Relaxed structures from a DFT study of Al on Ru's site at the antiphase boundary on (110) in RuAl (Pm-3m)

They can include metastable forms and reference structures, such as a clean host or a free molecule. Learned potentials proposed many of the starting structures, and made any amorphous part.

A guest at one site (Al67Ru65), relaxed in r2SCAN:
132
Lattice="0 8.4377 0 -8.9495 0 0 -1.4916 0.5593 23.3739" pbc="T T T"
Ru -8.94 1.818 0.939
Ru -5.962 1.817 0.937
Ru -2.97 1.817 0.938
Al -4.466 3.926 0.947
Al -1.479 3.928 0.95
Ru -8.94 6.036 0.943
Ru -5.956 6.035 0.949
Ru -2.975 6.036 0.948
Al -7.454 8.146 0.947
Al -4.466 8.147 0.946
Al -1.478 8.146 0.946
Al -7.454 3.928 0.95
Al -7.459 1.826 3.048
Al -4.466 1.824 3.023
Al -1.471 1.826 3.048
Ru -8.94 3.94 3.063
Ru -5.958 3.935 3.054
Ru -2.971 3.935 3.054
Al -7.453 6.043 3.061
Al -4.464 6.045 3.066
Al -1.478 6.043 3.061
Ru -8.939 8.149 3.056
Ru -5.96 8.153 3.051
Ru -2.969 8.152 3.05
Ru -5.94 1.833 5.122
Ru -2.992 1.832 5.121
Ru -8.94 1.829 5.168
Al -7.457 3.938 5.182
Al -1.475 3.937 5.182
Al -4.465 3.952 5.165
Ru -8.94 6.055 5.18
Ru -5.969 6.05 5.166
Ru -2.96 6.051 5.167
Al -4.466 8.145 5.157
Al -7.456 8.161 5.178
Al -1.475 8.162 5.178
Al -7.383 1.829 7.168
Al -4.467 1.821 7.225
Al -1.549 1.829 7.165
Al -4.466 6.041 7.245
Ru -5.956 3.934 7.287
Ru -2.978 3.933 7.287
Al -7.464 6.046 7.269
Al -1.469 6.045 7.271
Ru -5.954 8.15 7.277
Ru -2.979 8.15 7.277
Ru -8.941 3.876 7.385
Ru -8.942 8.222 7.395
Al -4.464 3.961 9.314
Al -7.364 8.119 9.345
Al -1.565 8.116 9.346
Al -4.465 8.202 9.319
Ru -5.953 1.848 9.43
Ru -2.974 1.846 9.427
Al -8.943 1.909 9.423
Al -7.387 4.048 9.364
Al -1.544 4.048 9.364
Ru -8.939 6.076 9.492
Ru -5.917 6.064 9.478
Ru -3.011 6.063 9.481
Ru -7.449 2.327 11.53
Ru -4.474 2.339 11.548
Ru -1.494 2.324 11.526
Ru -7.461 6.577 11.591
Ru -4.471 6.573 11.584
Ru -1.481 6.578 11.593
Al -8.947 4.423 11.724
Al -2.981 4.448 11.737
Al -5.959 4.45 11.737
Al -5.965 8.659 11.746
Al -2.978 8.661 11.745
Al -8.945 8.664 11.804
Al -8.948 2.357 13.766
Al -5.971 2.362 13.763
Al -2.964 2.363 13.762
Ru -7.455 4.472 13.762
Ru -4.47 4.466 13.764
Ru -1.485 4.473 13.762
Al -8.943 6.579 13.804
Al -5.957 6.581 13.797
Al -2.983 6.58 13.799
Ru -7.446 8.686 13.794
Ru -4.468 8.698 13.774
Ru -1.493 8.683 13.794
Ru -7.452 2.36 15.874
Ru -4.47 2.36 15.872
Ru -1.487 2.361 15.878
Al -8.944 4.467 15.885
Al -5.963 4.468 15.883
Al -2.977 4.469 15.883
Ru -7.453 6.573 15.893
Ru -4.472 6.573 15.889
Ru -1.485 6.573 15.893
Al -8.945 8.69 15.897
Al -5.956 8.689 15.896
Al -2.982 8.688 15.897
Al -8.943 2.365 17.983
Al -5.961 2.364 17.982
Al -2.98 2.363 17.983
Ru -7.453 4.473 18
Ru -4.47 4.473 17.997
Ru -1.488 4.473 18
Al -8.945 6.583 17.995
Al -5.961 6.583 17.994
Al -2.979 6.584 17.993
Ru -7.452 8.694 18.002
Ru -4.471 8.694 18.003
Ru -1.486 8.694 18.002
Ru -7.453 2.373 20.098
Ru -4.469 2.372 20.099
Ru -1.487 2.373 20.097
Al -8.943 4.48 20.107
Al -5.96 4.48 20.108
Al -2.979 4.48 20.106
Ru -7.452 6.591 20.104
Ru -4.47 6.591 20.103
Ru -1.486 6.59 20.103
Al -8.943 8.699 20.107
Al -5.961 8.7 20.11
Al -2.978 8.699 20.107
Al -8.944 2.374 22.204
Al -5.959 2.374 22.207
Al -2.974 2.374 22.204
Ru -7.452 4.484 22.215
Ru -4.467 4.483 22.215
Ru -1.485 4.486 22.212
Al -8.941 6.593 22.212
Al -5.959 6.593 22.212
Al -2.978 6.593 22.212
Ru -7.452 8.702 22.214
Ru -4.468 8.702 22.214
Ru -1.484 8.7 22.21

A guest at one site (Al67Ru65), relaxed in r2SCAN:
132
Lattice="0 8.4377 0 -8.9495 0 0 -1.4916 0.5593 23.3739" pbc="T T T"
Ru -8.94 1.822 0.949
Ru -5.957 1.816 0.943
Ru -2.972 1.817 0.944
Al -7.456 3.926 0.947
Al -4.466 3.925 0.947
Al -1.476 3.926 0.948
Ru -8.94 6.029 0.95
Ru -5.957 6.033 0.944
Ru -2.973 6.032 0.945
Al -7.457 8.145 0.933
Al -4.465 8.145 0.894
Al -1.475 8.145 0.932
Ru -5.968 3.93 3.045
Ru -2.959 3.929 3.046
Ru -8.939 8.147 3.038
Ru -5.92 8.149 3.001
Ru -3.008 8.148 3.002
Al -7.454 1.818 3.066
Al -4.464 1.842 3.057
Al -1.475 1.817 3.067
Ru -8.938 3.931 3.067
Al -7.452 6.042 3.069
Al -4.465 6.018 3.061
Al -1.477 6.042 3.069
Al -7.363 8.151 5.031
Al -1.566 8.151 5.032
Al -4.465 3.931 5.143
Ru -8.939 1.747 5.24
Ru -5.952 1.82 5.163
Ru -2.976 1.82 5.164
Al -7.453 3.931 5.169
Al -1.476 3.93 5.169
Ru -5.955 6.045 5.17
Ru -2.974 6.045 5.169
Ru -8.94 6.115 5.239
Al -4.465 8.148 5.166
Al -8.94 8.158 7.222
Al -4.466 1.778 7.252
Al -7.37 1.915 7.258
Al -1.56 1.914 7.257
Ru -8.941 3.92 7.298
Ru -5.918 3.928 7.289
Ru -3.014 3.926 7.29
Al -7.387 5.937 7.266
Al -1.545 5.936 7.266
Al -4.466 6.068 7.26
Ru -6.068 8.139 7.288
Ru -2.863 8.138 7.287
Al -7.444 3.954 9.327
Al -4.464 3.968 9.347
Al -1.483 3.953 9.329
Al -4.463 8.172 9.291
Ru -8.937 1.776 9.408
Ru -8.938 6.095 9.425
Al -7.39 8.188 9.442
Al -1.539 8.187 9.444
Ru -5.945 1.835 9.474
Ru -2.981 1.835 9.474
Ru -5.958 6.057 9.478
Ru -2.97 6.057 9.478
Ru -7.465 2.351 11.551
Ru -4.473 2.36 11.572
Ru -1.481 2.354 11.554
Ru -7.453 6.58 11.579
Ru -4.472 6.563 11.578
Ru -1.49 6.58 11.581
Al -5.97 4.45 11.739
Al -2.974 4.45 11.74
Al -8.948 4.467 11.732
Al -8.947 8.674 11.753
Al -5.947 8.673 11.759
Al -2.994 8.674 11.759
Al -8.945 2.375 13.788
Al -5.968 2.377 13.789
Al -2.972 2.376 13.79
Ru -7.456 4.484 13.769
Ru -4.47 4.48 13.769
Ru -1.485 4.483 13.771
Al -8.945 6.595 13.799
Al -5.961 6.592 13.797
Al -2.979 6.592 13.798
Ru -7.453 8.703 13.777
Ru -4.47 8.704 13.78
Ru -1.487 8.702 13.779
Ru -7.454 2.368 15.888
Ru -4.472 2.366 15.885
Ru -1.486 2.367 15.888
Al -8.946 4.478 15.889
Al -5.961 4.478 15.885
Al -2.98 4.477 15.886
Ru -7.453 6.583 15.891
Ru -4.471 6.585 15.891
Ru -1.488 6.584 15.892
Al -8.944 8.696 15.89
Al -5.964 8.697 15.892
Al -2.978 8.697 15.892
Al -8.944 2.371 17.992
Al -5.962 2.37 17.992
Al -2.981 2.371 17.99
Ru -7.453 4.48 18
Ru -4.472 4.48 17.999
Ru -1.489 4.48 17.999
Al -8.945 6.589 17.994
Al -5.962 6.589 17.995
Al -2.98 6.59 17.993
Ru -7.454 8.699 17.999
Ru -4.472 8.7 17.999
Ru -1.487 8.7 17.997
Ru -7.454 2.376 20.104
Ru -4.469 2.376 20.104
Ru -1.487 2.378 20.102
Al -8.942 4.484 20.103
Al -5.96 4.484 20.106
Al -2.981 4.484 20.104
Ru -7.454 6.594 20.105
Ru -4.47 6.594 20.105
Ru -1.487 6.591 20.103
Al -8.947 8.702 20.098
Al -5.961 8.703 20.102
Al -2.975 8.702 20.098
Al -8.946 2.376 22.213
Al -5.958 2.374 22.21
Al -2.974 2.375 22.214
Ru -7.451 4.484 22.212
Ru -4.468 4.483 22.212
Ru -1.485 4.484 22.205
Al -8.946 6.592 22.214
Al -5.959 6.593 22.211
Al -2.974 6.592 22.215
Ru -7.457 8.702 22.199
Ru -4.462 8.702 22.199
Ru -1.484 8.702 22.204

A guest at one site (Al67Ru65), relaxed in r2SCAN:
132
Lattice="0 8.4377 0 -8.9495 0 0 -1.4916 0.5593 23.3739" pbc="T T T"
Ru -8.94 1.815 0.933
Ru -5.924 1.814 0.899
Ru -3.007 1.814 0.902
Al -4.466 3.944 0.941
Ru -5.971 6.033 0.936
Ru -2.959 6.033 0.936
Al -4.466 8.124 0.941
Al -7.456 3.922 0.954
Al -1.475 3.922 0.954
Ru -8.94 6.034 0.959
Al -7.457 8.147 0.957
Al -1.476 8.147 0.957
Al -7.369 1.816 2.936
Al -1.559 1.816 2.935
Ru -5.953 3.926 3.047
Ru -2.975 3.925 3.048
Al -4.464 6.035 3.021
Ru -5.951 8.145 3.048
Ru -2.979 8.146 3.049
Al -4.466 1.818 3.071
Ru -8.938 3.855 3.122
Al -7.456 6.036 3.065
Al -1.474 6.036 3.065
Ru -8.939 8.219 3.126
Al -8.941 1.81 5.165
Ru -6.074 1.815 5.168
Ru -2.853 1.816 5.166
Al -4.465 3.869 5.161
Al -7.371 4.033 5.162
Al -1.558 4.033 5.162
Ru -8.939 6.037 5.172
Ru -5.894 6.035 5.164
Ru -3.035 6.034 5.165
Al -7.37 8.033 5.163
Al -1.561 8.032 5.163
Al -4.465 8.194 5.164
Al -4.466 1.807 7.244
Ru -8.94 3.843 7.211
Al -7.45 6.029 7.25
Al -1.481 6.028 7.249
Ru -8.94 8.222 7.212
Ru -5.953 3.918 7.288
Ru -2.978 3.918 7.289
Al -4.466 6.027 7.291
Ru -5.955 8.138 7.291
Ru -2.976 8.137 7.291
Al -7.367 1.809 7.376
Al -1.565 1.809 7.376
Al -7.454 3.94 9.308
Al -1.474 3.939 9.31
Al -4.464 3.953 9.332
Al -7.462 8.157 9.308
Al -4.464 8.154 9.329
Al -1.466 8.157 9.309
Ru -8.94 1.822 9.484
Ru -5.937 1.823 9.511
Ru -2.991 1.823 9.513
Ru -8.939 6.021 9.453
Ru -5.968 6.04 9.484
Ru -2.959 6.039 9.483
Ru -7.452 2.362 11.586
Ru -4.472 2.362 11.605
Ru -1.489 2.362 11.589
Ru -7.46 6.583 11.57
Ru -4.473 6.573 11.576
Ru -1.487 6.582 11.571
Al -8.947 4.46 11.718
Al -5.965 4.456 11.735
Al -2.978 4.456 11.735
Al -8.947 8.679 11.734
Al -5.965 8.667 11.737
Al -2.978 8.668 11.738
Al -8.943 2.386 13.798
Al -5.965 2.386 13.802
Al -2.976 2.386 13.802
Ru -7.456 4.496 13.767
Ru -4.469 4.494 13.772
Ru -1.484 4.495 13.768
Al -8.945 6.605 13.793
Al -5.963 6.603 13.793
Al -2.977 6.603 13.794
Ru -7.454 8.711 13.771
Ru -4.47 8.71 13.771
Ru -1.486 8.711 13.772
Ru -7.455 2.376 15.89
Ru -4.47 2.375 15.889
Ru -1.486 2.375 15.889
Al -8.944 4.488 15.886
Al -5.963 4.486 15.886
Al -2.979 4.487 15.885
Ru -7.453 6.594 15.889
Ru -4.472 6.594 15.888
Ru -1.488 6.593 15.889
Al -8.944 8.705 15.887
Al -5.962 8.707 15.888
Al -2.98 8.705 15.887
Al -8.947 2.377 17.987
Al -5.962 2.378 17.989
Al -2.977 2.377 17.986
Ru -7.454 4.488 18
Ru -4.471 4.489 17.999
Ru -1.488 4.49 17.998
Al -8.943 6.596 17.991
Al -5.962 6.596 17.993
Al -2.982 6.596 17.99
Ru -7.455 8.706 18
Ru -4.471 8.705 18
Ru -1.488 8.704 17.999
Ru -7.459 2.38 20.092
Ru -4.464 2.379 20.091
Ru -1.486 2.38 20.097
Al -8.947 4.49 20.106
Al -5.96 4.487 20.104
Al -2.976 4.489 20.106
Ru -7.453 6.599 20.105
Ru -4.47 6.599 20.104
Ru -1.488 6.598 20.096
Al -8.947 8.705 20.107
Al -5.96 8.707 20.105
Al -2.975 8.706 20.107
Al -8.95 2.377 22.2
Al -5.958 2.376 22.166
Al -2.971 2.377 22.2
Ru -7.452 4.486 22.208
Ru -4.466 4.488 22.209
Ru -1.484 4.492 22.213
Al -8.95 6.595 22.213
Al -5.959 6.595 22.213
Al -2.968 6.595 22.213
Ru -7.453 8.704 22.209
Ru -4.465 8.702 22.21
Ru -1.485 8.698 22.215

A guest at one site (Al67Ru65), relaxed in r2SCAN:
132
Lattice="0 8.4377 0 -8.9495 0 0 -1.4916 0.5593 23.3739" pbc="T T T"
Al -8.942 1.817 0.948
Ru -6.078 1.813 0.947
Ru -2.851 1.814 0.945
Al -4.467 3.865 0.943
Al -7.376 4.035 0.944
Al -1.556 4.035 0.944
Ru -8.94 6.032 0.948
Ru -5.89 6.032 0.945
Ru -3.041 6.031 0.948
Al -7.376 8.032 0.944
Al -1.557 8.031 0.944
Al -4.466 8.202 0.943
Al -4.465 1.814 3.04
Ru -8.94 3.852 2.983
Ru -8.94 8.21 2.983
Ru -5.953 3.922 3.055
Ru -2.978 3.923 3.055
Al -7.454 6.032 3.053
Al -4.467 6.033 3.096
Al -1.475 6.032 3.052
Ru -5.953 8.143 3.055
Ru -2.977 8.141 3.056
Al -7.378 1.814 3.176
Al -1.554 1.814 3.176
Ru -8.941 1.817 5.176
Ru -5.926 1.817 5.202
Ru -3.006 1.817 5.202
Al -7.456 3.922 5.155
Al -4.467 3.941 5.169
Al -1.476 3.922 5.155
Ru -8.94 6.036 5.15
Ru -5.969 6.036 5.173
Ru -2.961 6.036 5.172
Al -7.456 8.146 5.156
Al -4.466 8.126 5.17
Al -1.476 8.146 5.157
Al -7.455 1.807 7.267
Al -4.467 1.807 7.299
Al -1.479 1.807 7.267
Ru -8.941 3.922 7.28
Ru -5.96 3.92 7.286
Ru -2.974 3.919 7.285
Al -7.457 6.026 7.257
Al -4.467 6.026 7.259
Al -1.475 6.026 7.257
Ru -8.942 8.132 7.281
Ru -5.959 8.136 7.287
Ru -2.975 8.136 7.287
Al -7.451 3.954 9.319
Al -4.466 3.954 9.32
Al -1.48 3.954 9.318
Al -7.451 8.171 9.319
Al -4.465 8.17 9.323
Al -1.48 8.17 9.319
Ru -8.942 1.831 9.481
Ru -5.96 1.831 9.486
Ru -2.972 1.829 9.484
Ru -8.938 6.049 9.482
Ru -5.955 6.049 9.479
Ru -2.971 6.046 9.477
Ru -7.454 2.363 11.58
Ru -4.471 2.362 11.577
Ru -1.486 2.362 11.578
Ru -7.453 6.581 11.577
Ru -4.473 6.581 11.573
Ru -1.486 6.581 11.576
Al -8.944 4.459 11.732
Al -5.962 4.458 11.732
Al -2.979 4.459 11.73
Al -8.944 8.676 11.732
Al -5.962 8.677 11.734
Al -2.979 8.675 11.732
Al -8.946 2.383 13.788
Al -5.96 2.383 13.791
Al -2.975 2.383 13.787
Ru -7.452 4.492 13.769
Ru -4.468 4.492 13.768
Ru -1.486 4.492 13.767
Al -8.942 6.601 13.79
Al -5.959 6.602 13.793
Al -2.98 6.602 13.789
Ru -7.452 8.709 13.769
Ru -4.468 8.71 13.769
Ru -1.485 8.707 13.768
Ru -7.458 2.375 15.878
Ru -4.464 2.374 15.877
Ru -1.486 2.375 15.884
Al -8.948 4.488 15.886
Al -5.96 4.485 15.884
Al -2.975 4.487 15.886
Ru -7.453 6.593 15.889
Ru -4.47 6.593 15.887
Ru -1.487 6.594 15.879
Al -8.947 8.705 15.886
Al -5.96 8.706 15.884
Al -2.976 8.704 15.886
Al -5.96 2.376 17.949
Al -8.95 2.375 17.981
Al -2.974 2.375 17.981
Ru -7.456 4.487 17.996
Ru -4.468 4.488 17.997
Ru -1.487 4.491 18.002
Al -8.954 6.594 17.992
Al -5.961 6.594 17.992
Al -2.969 6.594 17.991
Ru -7.454 8.703 17.996
Ru -4.469 8.702 17.997
Ru -1.486 8.699 18
Ru -7.422 2.378 20.059
Ru -4.501 2.377 20.061
Ru -1.486 2.378 20.088
Al -8.951 4.484 20.115
Al -5.96 4.503 20.101
Al -2.97 4.483 20.115
Ru -7.466 6.596 20.092
Ru -4.456 6.596 20.092
Ru -1.487 6.597 20.113
Al -8.952 8.707 20.114
Al -5.96 8.687 20.102
Al -2.969 8.708 20.115
Al -8.868 2.374 22.093
Al -3.049 2.375 22.092
Al -5.96 2.373 22.227
Ru -7.447 4.485 22.206
Ru -4.472 4.483 22.207
Al -8.95 6.593 22.218
Al -5.958 6.593 22.174
Al -2.97 6.592 22.218
Ru -7.448 8.701 22.206
Ru -4.47 8.703 22.207
Ru -1.484 4.414 22.277
Ru -1.485 8.77 22.278

A guest at one site (Al67Ru65), relaxed in r2SCAN:
132
Lattice="0 8.4377 0 -8.9495 0 0 -1.4916 0.5593 23.3739" pbc="T T T"
Ru -5.957 1.742 0.878
Al -7.442 3.922 0.941
Al -4.472 3.922 0.94
Ru -5.957 6.098 0.882
Al -1.482 8.141 0.928
Ru -8.943 1.812 0.951
Ru -2.971 1.81 0.951
Al -1.484 3.922 0.982
Ru -8.944 6.03 0.952
Ru -2.97 6.031 0.951
Al -7.523 8.14 1.064
Al -4.393 8.14 1.064
Al -7.44 1.809 3.047
Al -4.474 1.809 3.047
Ru -5.957 3.921 3.043
Al -7.441 6.034 3.049
Al -4.473 6.035 3.049
Al -1.483 1.832 3.061
Ru -8.925 3.921 3.064
Ru -2.988 3.921 3.064
Al -1.482 6.012 3.061
Ru -8.973 8.14 3.096
Ru -5.957 8.14 3.067
Ru -2.939 8.14 3.094
Ru -8.938 1.816 5.163
Ru -5.957 1.819 5.16
Ru -2.976 1.817 5.164
Al -7.439 3.922 5.167
Al -4.475 3.922 5.167
Al -1.483 3.922 5.166
Ru -8.939 6.032 5.164
Ru -5.957 6.029 5.16
Ru -2.974 6.032 5.164
Al -7.444 8.141 5.176
Al -4.47 8.14 5.175
Al -1.484 8.141 5.208
Al -7.446 1.805 7.257
Al -4.468 1.806 7.258
Al -1.484 1.804 7.258
Ru -8.942 3.915 7.284
Ru -5.958 3.915 7.292
Ru -2.974 3.916 7.284
Al -7.446 6.022 7.257
Al -4.469 6.022 7.257
Al -1.484 6.024 7.259
Ru -8.937 8.134 7.293
Ru -5.958 8.135 7.287
Ru -2.98 8.134 7.294
Al -7.451 3.949 9.323
Al -4.462 3.95 9.322
Al -1.482 3.95 9.32
Al -7.445 8.168 9.325
Al -4.468 8.169 9.327
Al -1.482 8.168 9.324
Ru -8.939 1.825 9.474
Ru -5.957 1.827 9.476
Ru -2.972 1.828 9.477
Ru -8.939 6.044 9.475
Ru -5.958 6.043 9.478
Ru -2.973 6.046 9.477
Ru -7.452 2.366 11.572
Ru -4.471 2.366 11.574
Ru -1.487 2.363 11.572
Ru -7.453 6.582 11.574
Ru -4.471 6.585 11.576
Ru -1.489 6.582 11.573
Al -8.948 4.46 11.727
Al -5.959 4.461 11.727
Al -2.978 4.46 11.73
Al -8.942 8.678 11.723
Al -5.965 8.679 11.725
Al -2.979 8.679 11.726
Al -8.941 2.387 13.793
Al -5.964 2.387 13.793
Al -2.977 2.386 13.79
Ru -7.453 4.494 13.758
Ru -4.468 4.494 13.766
Ru -1.487 4.494 13.766
Al -8.942 6.603 13.792
Al -5.964 6.604 13.793
Al -2.976 6.605 13.792
Ru -7.453 8.712 13.763
Ru -4.473 8.713 13.757
Ru -1.481 8.713 13.756
Al -2.977 8.706 15.841
Ru -7.453 2.38 15.89
Ru -4.471 2.377 15.886
Ru -1.486 2.378 15.885
Al -8.935 4.487 15.883
Al -5.971 4.487 15.882
Al -2.978 4.488 15.884
Ru -7.453 6.59 15.89
Ru -4.472 6.593 15.886
Ru -1.485 6.592 15.886
Al -8.94 8.707 15.875
Al -5.967 8.707 15.874
Al -8.938 2.375 18.001
Al -5.97 2.375 18.001
Al -2.978 2.397 17.989
Ru -7.454 4.488 18.006
Ru -4.485 4.488 17.986
Ru -1.473 4.488 17.986
Al -8.936 6.6 18.003
Al -5.971 6.6 18.002
Al -2.978 6.577 17.989
Ru -7.453 8.707 17.983
Ru -4.437 8.707 17.953
Ru -1.522 8.707 17.956
Al -9.017 8.707 19.986
Al -5.887 8.707 19.986
Ru -4.466 2.38 20.098
Ru -1.49 2.378 20.099
Al -8.938 4.488 20.11
Al -5.968 4.488 20.109
Al -2.976 4.488 20.068
Ru -4.467 6.597 20.098
Ru -1.49 6.599 20.099
Al -2.979 8.706 20.122
Ru -7.453 2.312 20.168
Ru -7.453 6.667 20.172
Al -2.976 2.319 22.212
Al -9.015 2.484 22.211
Al -5.887 2.484 22.211
Ru -7.451 4.484 22.212
Ru -4.405 4.485 22.211
Ru -1.547 4.484 22.213
Al -9.015 6.484 22.213
Al -5.887 6.485 22.213
Al -2.976 6.649 22.211
Ru -10.316 8.703 22.212
Al -7.451 8.703 22.212
Ru -4.586 8.703 22.212
